Relaxed point defects in CuGaTeSe (I212121)

Each is one defect in a periodic cell, named by the atoms that it adds and removes. Nearby atoms may have rearranged, and its site needn't be the most stable one. Unless it was free, the lattice is the bulk crystal's, which may come from another functional.

One Cu vacancy (Cu15Ga16Se16Te16), relaxed in r2SCAN+rVV10:
63
Lattice="0 11.6321 0 0 -5.816 11.4838 11.5778 5.816 0" pbc="T T T"
Se 4.316 2.909 0.004
Se 1.439 5.817 0.001
Se 7.262 5.815 0.004
Se 10.139 14.54 0.001
Se 10.139 8.741 0.071
Se 1.439 11.615 0.071
Cu 0 7.27 1.3
Cu 5.815 7.252 1.3
Ga 2.91 10.168 1.324
Ga 8.667 10.188 1.324
Cu 5.762 13.104 1.3
Ga 2.832 4.327 1.399
Ga 8.746 4.397 1.399
Te 1.271 2.781 2.768
Te 10.307 5.943 2.768
Te 7.162 2.92 2.86
Te 4.416 5.804 2.86
Te 1.363 8.736 2.873
Te 7.15 8.729 2.883
Te 4.428 11.627 2.883
Te 10.215 11.62 2.873
Ga 2.858 1.494 4.349
Ga 8.72 7.23 4.349
Cu 0.048 4.304 4.391
Cu 5.789 4.362 4.442
Cu 11.529 4.42 4.391
Ga 2.887 7.266 4.379
Ga 8.691 13.09 4.379
Cu 5.789 10.178 4.464
Se 1.447 -0.005 5.73
Se 4.338 2.914 5.731
Se 10.142 2.928 5.723
Se 1.436 5.796 5.723
Se 7.24 5.81 5.731
Se 4.333 8.724 5.75
Se 10.131 8.729 5.73
Se 7.245 11.632 5.75
Cu 2.873 -1.459 7.043
Cu 2.89 4.364 7.026
Cu 8.688 4.36 7.026
Cu 8.704 10.183 7.043
Ga 0 1.454 7.084
Ga 5.786 1.461 7.097
Ga 0 7.27 7.094
Ga 5.792 7.263 7.097
Te 1.519 -2.91 8.638
Te 4.254 -0.007 8.613
Te 1.539 2.901 8.608
Te 7.338 2.904 8.615
Te 4.24 5.82 8.615
Te 10.038 5.823 8.608
Te 7.324 8.731 8.613
Te 10.058 11.634 8.638
Ga 5.789 4.362 10.121
Ga 5.789 -1.454 10.151
Cu 2.893 1.446 10.197
Cu 8.725 1.495 10.229
Ga 11.524 4.349 10.162
Ga 0.054 4.375 10.162
Cu 2.853 7.229 10.229
Cu 8.685 7.278 10.197
Se 4.369 2.877 11.481
Se 7.208 5.847 11.481
